Relaxed structures from a DFT study of one Nb atom on free-standing monolayer 1T-HfSe2 with one Se vacancy in the upper face

They can include metastable forms and reference structures, such as a clean host or a free molecule. Learned potentials proposed many of the starting structures, and made any amorphous part.

A slab (Hf16NbSe31, net moment 3 μB), relaxed in r2SCAN+rVV10:
48
Lattice="15.019 0 0 -7.5095 13.0068 0 0 0 17" pbc="T T F"
Se -5.537 11.845 6.563
Se -0.086 2.187 6.925
Se 5.553 11.953 6.925
Se 3.844 2.205 6.994
Se 7.502 8.542 6.995
Se 7.506 2.186 7.134
Se 11.148 2.212 7.055
Se -1.944 5.409 7.11
Se 1.874 5.407 7.098
Se 5.602 5.414 7.149
Se 9.35 5.38 7.134
Se -3.768 8.614 7.054
Se 3.743 8.647 7.098
Se -0.007 8.653 7.112
Se -1.853 11.929 7.054
Se 1.834 11.952 7.111
Hf 1.821 0.922 8.219
Hf 7.602 10.936 8.22
Hf 13.011 1.137 8.401
Hf -3.888 10.894 8.457
Hf 5.569 1.082 8.593
Hf -0.01 4.314 8.596
Hf 9.339 7.609 8.593
Hf 3.751 10.825 8.597
Hf 9.313 1.057 8.717
Hf 3.719 4.283 8.671
Hf 7.472 4.334 8.731
Hf 11.23 4.379 8.717
Hf -1.906 7.612 8.65
Hf 1.868 7.572 8.685
Hf 5.642 7.609 8.671
Hf -0.056 10.819 8.651
Se 3.633 0.011 10.121
Se 11.361 0.014 10.138
Se 1.773 2.999 10.051
Se 13.159 3.128 10.137
Se -2.001 9.804 10.143
Se 9.298 9.822 10.121
Se 5.779 9.938 10.052
Se 5.575 3.209 10.24
Se -0.026 6.456 10.187
Se 3.747 6.485 10.217
Se 7.498 6.541 10.24
Se 11.232 6.529 10.223
Se 1.886 9.767 10.188
Se -0.058 12.988 10.223
Se 9.361 3.244 10.263
Nb -6.307 12.291 10.437

A slab (Hf16NbSe31, net moment 1 μB), relaxed in r2SCAN+rVV10:
48
Lattice="15.019 0 0 -7.5095 13.0068 0 0 0 17" pbc="T T F"
Se -0.003 2.282 6.563
Se -5.641 11.832 6.925
Se 5.636 11.832 6.926
Se 3.849 2.217 6.993
Se 11.167 2.217 6.994
Se 7.508 2.137 7.148
Se -1.915 5.43 7.055
Se 1.91 5.43 7.055
Se 5.663 5.401 7.133
Se 9.352 5.401 7.133
Se 7.507 8.54 7.056
Se -3.779 8.61 7.112
Se 3.774 8.611 7.112
Se -0.002 8.666 7.115
Se -1.872 11.917 7.098
Se 1.868 11.917 7.098
Hf 1.724 1.11 8.219
Hf 13.291 1.11 8.223
Hf 7.508 10.695 8.4
Hf -0.002 4.186 8.459
Hf 3.741 4.275 8.589
Hf 11.274 4.274 8.59
Hf -3.762 10.834 8.596
Hf 3.759 10.835 8.597
Hf 5.586 1.072 8.669
Hf 9.429 1.072 8.67
Hf 7.507 4.294 8.729
Hf -1.855 7.542 8.654
Hf 1.85 7.542 8.653
Hf 5.591 7.531 8.718
Hf 9.424 7.53 8.718
Hf -0.002 10.83 8.687
Se 3.502 0.028 10.05
Se 11.511 0.028 10.052
Se 1.845 3.132 10.12
Se 13.17 3.132 10.122
Se -0.002 6.362 10.144
Se 5.71 9.824 10.138
Se 9.305 9.825 10.138
Se 5.585 3.216 10.238
Se 9.43 3.216 10.238
Se 3.729 6.454 10.222
Se 11.286 6.454 10.223
Se -1.914 9.749 10.189
Se 1.909 9.749 10.189
Se -0.002 13.002 10.216
Se 7.507 6.477 10.263
Nb 0 1.394 10.437

A slab (Hf16NbSe31, net moment 3 μB), relaxed in r2SCAN+rVV10:
48
Lattice="15.019 0 0 -7.5095 13.0068 0 0 0 17" pbc="T T F"
Nb 11.189 0.019 6.477
Se 11.125 2.462 7.054
Se 3.92 2.266 7.156
Se 7.515 8.508 7.199
Se 1.661 11.797 7.204
Se 5.791 11.895 7.193
Se 7.514 2.189 7.281
Se -1.889 5.446 7.324
Se 1.87 5.421 7.312
Se 5.657 5.431 7.322
Se 9.371 5.465 7.337
Se -0.046 8.669 7.331
Se 3.742 8.675 7.273
Se -1.894 11.91 7.347
Se -0.028 2.054 7.399
Se -3.766 8.667 7.374
Se -5.683 11.956 7.395
Hf 12.775 1.177 8.59
Hf 2.183 1.259 8.606
Hf 9.458 1.036 8.734
Hf 7.514 10.517 8.656
Hf 3.751 10.983 8.722
Hf 1.869 7.635 8.841
Hf 5.768 1.071 8.901
Hf -0.014 4.345 8.853
Hf 7.536 4.328 8.928
Hf 11.246 4.346 8.944
Hf 3.79 4.419 8.878
Hf -1.868 7.57 8.906
Hf 5.556 7.568 8.883
Hf -3.738 10.848 8.897
Hf 9.436 7.508 8.96
Hf -0.008 10.815 8.978
Se 1.883 3.182 10.348
Se 5.66 9.836 10.326
Se 11.315 0.011 10.439
Se 3.704 0.07 10.371
Se 9.382 3.194 10.415
Se 13.123 3.164 10.352
Se 5.629 3.254 10.427
Se 0.015 6.478 10.433
Se 7.477 6.511 10.446
Se 1.933 9.769 10.401
Se 9.295 9.793 10.4
Se 7.559 0.016 10.451
Se -3.746 6.492 10.523
Se 3.733 6.526 10.47
Se -1.906 9.752 10.49

A slab (Hf16NbSe31, net moment 3 μB), relaxed in r2SCAN+rVV10:
48
Lattice="15.019 0 0 -7.5095 13.0068 0 0 0 17" pbc="T T F"
Nb -0.002 0.001 6.575
Se -0.002 2.433 7.041
Se -5.405 11.791 7.04
Se 5.401 11.792 7.04
Se 3.816 2.205 7.101
Se 11.199 2.206 7.101
Se 7.507 8.601 7.103
Se 7.507 2.173 7.25
Se 5.633 5.419 7.251
Se 9.381 5.419 7.25
Se -1.881 5.467 7.265
Se 1.877 5.467 7.265
Se -3.717 8.647 7.265
Se 3.713 8.647 7.265
Se -0.002 8.672 7.308
Se -1.838 11.902 7.265
Se 1.834 11.902 7.265
Hf 1.953 1.129 8.482
Hf 13.062 1.129 8.482
Hf 7.508 10.753 8.484
Hf 5.648 1.068 8.801
Hf 9.367 1.069 8.801
Hf 7.507 4.337 8.838
Hf -0.002 4.374 8.847
Hf 3.746 4.361 8.801
Hf 11.268 4.361 8.801
Hf 5.606 7.582 8.801
Hf 9.408 7.582 8.801
Hf -3.723 10.821 8.847
Hf 3.718 10.821 8.847
Hf -1.881 7.587 8.857
Hf 1.877 7.587 8.857
Hf -0.002 10.843 8.856
Se 3.629 0.052 10.259
Se 11.386 0.052 10.259
Se 1.857 3.12 10.259
Se 13.157 3.12 10.259
Se 5.612 3.243 10.349
Se 9.403 3.243 10.349
Se 7.507 6.526 10.349
Se 5.735 9.838 10.259
Se 9.28 9.838 10.259
Se 7.507 0.025 10.4
Se -0.002 6.484 10.425
Se 3.774 6.493 10.4
Se 11.241 6.493 10.4
Se -1.896 9.766 10.425
Se 1.892 9.766 10.425

A slab (Hf16NbSe31, net moment 3 μB), relaxed in r2SCAN+rVV10:
48
Lattice="15.019 0 0 -7.5095 13.0068 0 0 0 17" pbc="T T F"
Se 0.023 2.224 6.85
Se 11.025 2.315 6.786
Se 7.516 8.394 6.787
Se -5.574 11.918 6.85
Se 3.814 2.205 6.924
Se 7.442 2.173 7.002
Se -1.915 5.439 6.976
Se 5.601 5.362 7.003
Se 9.351 5.401 6.977
Se 1.914 5.454 6.978
Se -3.759 8.633 6.976
Se 0.021 8.685 7.013
Se 3.737 8.691 7.014
Se -1.831 11.941 6.978
Se 1.883 11.902 7.014
Se 5.708 11.969 7.241
Hf 12.973 1.412 8.16
Hf 7.707 10.532 8.16
Hf 1.993 1.153 8.305
Hf 9.356 1.089 8.499
Hf 0.018 4.412 8.48
Hf -1.882 7.587 8.518
Hf 5.619 7.561 8.499
Hf -3.681 10.82 8.48
Hf 5.668 1.065 8.605
Hf 7.475 4.318 8.6
Hf 3.754 4.38 8.605
Hf 11.185 4.387 8.567
Hf 9.39 7.497 8.567
Hf 1.887 7.618 8.574
Hf 0.029 10.836 8.573
Hf 3.729 10.826 8.657
Nb 6.162 12.231 9.917
Se 11.278 0.139 10.047
Se 1.8 3.14 10.013
Se 13.164 3.187 10.02
Se 5.757 9.701 10.047
Se 9.339 9.811 10.02
Se -3.892 12.999 10.013
Se 9.369 3.242 10.113
Se -3.751 6.508 10.149
Se -0.019 6.478 10.094
Se 7.49 6.497 10.113
Se -1.911 9.755 10.094
Se 7.506 0.001 10.15
Se 5.602 3.237 10.158
Se 3.752 6.503 10.15
Se 1.87 9.753 10.214

A slab (Hf16NbSe31, net moment 3 μB), relaxed in r2SCAN+rVV10:
48
Lattice="15.019 0 0 -7.5095 13.0068 0 0 0 17" pbc="T T F"
Se 7.49 8.096 6.535
Se 5.752 11.651 6.538
Se 11.053 2.367 6.846
Se 3.73 8.494 6.805
Se 9.291 5.306 6.93
Se -3.742 8.696 6.925
Se -0.006 8.653 6.948
Se 1.844 11.981 6.864
Se 7.419 2.149 7.027
Se 5.56 5.249 7.035
Se -1.917 11.971 7.022
Se 3.772 2.195 7.104
Se 1.826 5.309 7.137
Se -1.837 5.384 7.112
Se -5.771 12.115 7.168
Se -0.149 1.957 7.478
Hf 7.666 10.197 7.857
Hf 3.813 10.737 8.122
Hf 5.652 7.458 8.425
Hf 9.329 1.122 8.46
Hf 9.424 7.442 8.463
Hf -1.92 7.607 8.54
Hf 1.886 7.611 8.506
Hf 0.038 10.814 8.459
Hf 7.51 4.313 8.648
Hf 11.116 4.596 8.636
Hf -3.73 10.774 8.565
Hf 5.696 1.046 8.712
Hf 2.115 1.228 8.711
Hf 12.653 1.894 8.713
Hf 3.779 4.385 8.761
Hf -0.009 4.484 8.843
Nb 6.63 12.583 8.779
Se 5.835 9.927 9.713
Se 9.269 9.725 9.899
Se 4.065 12.895 9.856
Se 2.039 9.825 9.95
Se 9.395 3.2 10.148
Se 7.493 6.525 10.081
Se -1.847 9.801 10.088
Se 0.116 12.963 10.136
Se 3.813 6.614 10.154
Se -3.766 6.68 10.22
Se 0.021 6.679 10.2
Se -3.774 12.94 10.229
Se 5.661 3.224 10.252
Se 1.873 3.267 10.321
Se -1.967 3.641 10.465

A slab (Hf16NbSe31, net moment 1 μB), relaxed in r2SCAN+rVV10:
48
Lattice="15.019 0 0 -7.5095 13.0068 0 0 0 17" pbc="T T F"
Se 3.84 2.167 6.623
Se 9.269 5.519 6.61
Se 7.559 2.145 6.747
Se 5.645 5.439 6.667
Se 0.01 8.632 6.743
Se 3.741 8.626 6.721
Se 7.499 8.68 6.65
Se -5.593 11.902 6.673
Se -1.822 11.889 6.732
Se 5.629 11.915 6.669
Se 0.004 2.129 6.778
Se 1.865 5.36 6.776
Se -3.727 8.637 6.75
Se 1.892 11.912 6.753
Se -1.822 5.338 6.853
Se 11.545 2.116 7.426
Hf 1.997 1.11 8.105
Hf 11.073 4.634 8.12
Hf 7.471 10.835 8.138
Hf 3.824 4.344 8.25
Hf -3.734 10.833 8.231
Hf 3.833 10.795 8.24
Hf 5.648 1.047 8.273
Hf 9.251 0.95 8.333
Hf 7.461 4.38 8.252
Hf 1.893 7.55 8.33
Hf -1.839 7.567 8.346
Hf 5.626 7.593 8.276
Hf 9.325 7.71 8.305
Hf 0.025 10.75 8.325
Hf 0.119 4.207 8.408
Nb 13.598 0.761 8.56
Se 2.099 3.147 9.826
Se 5.672 3.235 9.817
Se 7.506 6.522 9.823
Se -5.675 9.842 9.819
Se 5.702 9.752 9.825
Se -3.781 13.004 9.796
Se 9.279 3.37 9.918
Se 0.013 6.445 9.885
Se 3.796 6.48 9.861
Se 11.233 6.513 9.88
Se 1.909 9.712 9.852
Se -1.892 9.752 9.864
Se -0.026 12.97 9.937
Se 3.791 12.753 10.033
Hf 11.563 2.241 10.053
Se -1.074 2.832 10.39

A slab (Hf16NbSe31, net moment 3 μB), relaxed in r2SCAN+rVV10:
48
Lattice="15.019 0 0 -7.5095 13.0068 0 0 0 17" pbc="T T F"
Se 7.51 8.34 6.442
Se 5.671 11.807 6.544
Se -3.651 8.628 6.633
Se 1.904 11.947 6.632
Se -5.502 12.064 6.593
Se 7.462 2.199 6.743
Se 9.333 5.37 6.697
Se 3.772 8.51 6.666
Se 0.055 8.619 6.712
Se -1.805 11.98 6.68
Se 3.731 2.219 6.833
Se 11.237 2.312 6.87
Se 5.607 5.316 6.853
Se 1.783 5.247 6.996
Se -1.735 5.331 6.958
Hf 7.714 10.548 7.7
Se -0.45 1.717 7.927
Hf 3.791 10.746 8.062
Hf -3.684 10.796 8.134
Hf 9.284 1.051 8.18
Hf 9.435 7.565 8.198
Hf 0.049 10.776 8.208
Hf -1.847 7.613 8.304
Hf 1.929 7.553 8.317
Hf 5.698 7.574 8.264
Hf 2.077 1.074 8.358
Hf 5.692 1.063 8.353
Hf 7.534 4.358 8.404
Hf 11.164 4.666 8.39
Hf 3.792 4.361 8.537
Hf -0.03 4.393 8.807
Nb 6.119 12.456 9.016
Hf 12.298 1.999 9.165
Se -5.668 9.836 9.624
Se 5.829 9.864 9.635
Se -1.852 9.826 9.79
Se 1.951 9.769 9.783
Se 0.031 12.964 9.846
Se 9.513 3.158 9.9
Se 7.573 6.541 9.859
Se 3.831 6.581 9.941
Se -3.778 6.767 9.947
Se 3.638 12.818 9.922
Se -3.756 12.913 9.878
Se 5.723 3.191 9.978
Se 0.05 6.689 10.023
Se 1.982 3.146 10.074
Se -1.969 3.946 10.558

A slab (Hf16NbSe31, net moment 3 μB), relaxed in r2SCAN+rVV10:
48
Lattice="15.019 0 0 -7.5095 13.0068 0 0 0 17" pbc="T T F"
Se 0.396 2.554 6.54
Se 5.507 11.364 6.51
Se -5.906 12.08 6.928
Se 3.843 2.245 7.008
Se 7.49 8.554 7.01
Se -3.81 8.661 7.001
Se -0.001 8.672 7.02
Se -1.897 11.974 6.999
Se -1.951 5.365 7.083
Se 5.705 5.377 7.126
Se 1.921 5.472 7.113
Se 3.734 8.614 7.113
Se 1.888 12.014 7.08
Se 7.619 2.158 7.178
Se 9.453 5.327 7.179
Nb 14.12 0.5 7.337
Se 11.748 1.881 7.571
Hf 1.871 1.24 8.437
Hf 7.37 10.771 8.443
Hf -3.817 10.871 8.447
Hf -0.001 4.195 8.526
Hf 3.9 10.938 8.514
Hf 5.626 1.083 8.618
Hf 3.772 4.37 8.627
Hf -1.846 7.589 8.574
Hf 5.609 7.565 8.625
Hf 9.379 7.586 8.623
Hf 0.02 10.809 8.576
Hf 1.869 7.599 8.681
Hf 9.39 1.009 8.788
Hf 7.54 4.317 8.765
Hf 11.333 4.364 8.79
Hf 13.098 1.093 9.692
Se 3.624 0.024 10.033
Se 9.304 9.857 10.036
Se -0.039 6.509 10.113
Se -1.99 9.821 10.052
Se 1.862 9.793 10.11
Se 1.854 3.215 10.155
Se 5.612 3.223 10.223
Se 3.758 6.502 10.226
Se 7.523 6.535 10.224
Se -3.737 6.572 10.215
Se 5.649 9.792 10.155
Se -0.058 12.956 10.214
Se 9.442 3.218 10.28
Se -1.737 3.541 10.482
Se 3.557 12.738 10.491
